Relaxed point defects in C39Si38AsGeB (P1)

Each is one defect in a periodic cell, named by the atoms that it adds and removes. Nearby atoms may have rearranged, and its site needn't be the most stable one. Unless it was free, the lattice is the bulk crystal's, which may come from another functional.

One Si vacancy (As2B2C78Ge2Si75), relaxed in r2SCAN:
159
Lattice="-4.6714 10.1144 0.0002 2.9243 -15.1705 -10.1168 -5.2554 -15.1725 10.1152" pbc="T T T"
Si 0.026 -9.457 -9.666
C 1.164 -15.506 -7.781
C 0.579 -12.468 -7.79
C 0.007 -9.442 -7.782
C -2.916 -8.424 -7.783
C -0.579 -6.409 -7.792
Si 1.737 -13.822 -7.16
Si 1.174 -10.792 -7.156
Si 0.596 -7.755 -7.163
Si -2.335 -6.736 -7.151
Si -1.169 -12.805 -7.135
Si -1.75 -9.772 -7.147
C -4.077 -11.714 -5.253
C 1.169 -10.79 -5.253
C 0.594 -7.762 -5.259
C 0.049 -4.776 -5.295
C -2.995 -3.716 -5.285
C -0.007 -18.838 -5.25
C -0.601 -15.832 -5.236
C -1.183 -12.796 -5.233
C -1.745 -9.756 -5.245
C -2.334 -6.731 -5.249
Si -0.582 -20.516 -4.642
Si -1.183 -17.507 -4.612
Si -1.761 -14.48 -4.601
Si 0.572 -12.47 -4.614
Si -2.333 -11.436 -4.624
Si 0.009 -9.437 -4.623
Si -2.92 -8.411 -4.621
Si -0.574 -6.417 -4.627
Si -3.515 -5.391 -4.616
Ge -1.171 -3.369 -4.647
Si -1.756 -0.319 -4.629
C -0.571 -20.547 -2.753
C -3.497 -19.538 -2.736
C -1.194 -17.521 -2.719
C -4.186 -16.444 -2.659
C -1.685 -14.526 -2.709
C -2.293 -11.403 -2.724
C 0.017 -9.434 -2.724
C -2.922 -8.419 -2.725
C -0.567 -6.439 -2.726
C -3.507 -5.415 -2.719
B -1.186 -3.38 -2.678
C -4.102 -2.35 -2.716
C -1.76 -0.302 -2.726
Si -1.176 -22.271 -2.282
Si -1.75 -19.212 -2.1
Si -4.678 -18.207 -2.086
Si -2.372 -16.173 -2.069
As -2.968 -13.163 -2.07
Si -0.562 -11.111 -2.078
Si -3.497 -10.098 -2.093
Si -1.16 -8.102 -2.089
Si -4.103 -7.077 -2.088
Si -1.758 -5.116 -2.062
Si -4.633 -4.046 -2.072
Si -2.363 -1.98 -2.061
Si -2.914 1.032 -2.089
Si -3.499 4.028 -2.093
B -5.382 -15.583 -1.955
C -5.259 -15.232 -0.345
C -5.802 -12.188 -0.314
C -2.918 -27.322 -0.195
C -3.494 -24.284 -0.206
C -4.07 -21.249 -0.208
C -1.742 -19.229 -0.206
C -4.664 -18.227 -0.192
C -2.325 -16.179 -0.182
C -3.491 -10.118 -0.194
C -1.167 -8.095 -0.182
C -4.087 -7.084 -0.184
C -1.753 -5.084 -0.155
C -4.648 -4.045 -0.173
C -2.349 -2.004 -0.155
C -5.248 -1.004 -0.176
C -2.923 1.016 -0.183
C -3.504 4.047 -0.193
C -2.863 -13.147 -0.096
C -4.062 7.08 -0.134
Si -2.324 -25.631 0.402
Si -2.893 -22.604 0.39
Si -5.819 -21.564 0.445
Si -3.488 -19.565 0.425
Si -6.418 -18.55 0.44
Si -4.08 -16.528 0.404
Si -4.666 -13.534 0.359
Si -5.243 -10.481 0.385
Si -2.918 -8.429 0.446
Si -5.835 -7.423 0.431
Si -1.189 -3.377 0.438
Si -2.339 2.697 0.437
Si -1.712 -14.506 0.467
Si -2.313 -11.443 0.47
Si -3.498 -5.403 0.456
Si -4.089 -2.352 0.46
Si -1.759 -0.334 0.45
Si -4.674 0.679 0.457
Si -5.255 3.701 0.454
C -2.906 -22.589 2.298
C -3.493 -19.561 2.313
C -6.422 -18.545 2.334
C -4.091 -16.514 2.296
C -7.006 -15.505 2.296
C -4.678 -13.504 2.28
C -5.256 -10.473 2.287
C -2.932 -8.42 2.348
C -5.848 -7.414 2.319
C -3.51 -5.388 2.345
C -5.255 3.709 2.345
C -2.335 -11.441 2.363
C -6.415 -4.379 2.353
C -4.1 -2.351 2.352
C -4.688 0.682 2.361
Si -5.241 -19.902 2.946
Si -2.932 -17.867 2.936
Si -5.838 -16.841 2.934
Si -3.504 -14.834 2.943
Si -6.42 -13.826 2.941
Si -4.092 -11.81 2.942
Si -6.994 -10.795 2.949
Si -4.695 -8.776 2.944
Si -2.341 -6.733 2.978
Si -5.257 -5.732 2.972
Si -2.927 -3.696 2.971
Si -5.848 -2.682 2.992
Si -3.514 -0.666 2.982
Si -6.448 0.366 3.024
C -5.829 -16.781 4.811
C -6.426 -13.813 4.849
C -4.095 -11.805 4.849
C -4.792 -8.782 4.815
C -7.636 -7.744 4.839
C -3.502 -14.819 4.85
C -6.99 -10.8 4.866
C -5.265 -5.726 4.869
C -5.861 -2.669 4.897
C -6.456 0.365 4.96
Si -4.101 -16.496 5.452
Si -4.678 -13.483 5.479
Si -7.588 -12.472 5.482
Si -5.239 -10.465 5.503
Si -8.161 -9.454 5.454
Si -5.898 -7.416 5.456
Si -6.428 -4.368 5.486
Si -7.05 -1.322 5.543
Ge -3.084 -8.309 5.676
C -4.67 -13.492 7.38
C -7.572 -12.458 7.382
C -5.106 -10.457 7.434
C -8.092 -9.484 7.365
C -5.885 -7.418 7.352
C -8.733 -6.351 7.366
Si -5.275 -15.156 8.024
Si -5.822 -12.143 8.024
Si -6.344 -9.126 8.022
As -9.306 -8.094 8.026
Si -6.99 -6.049 8.014
C -5.256 -15.179 9.925
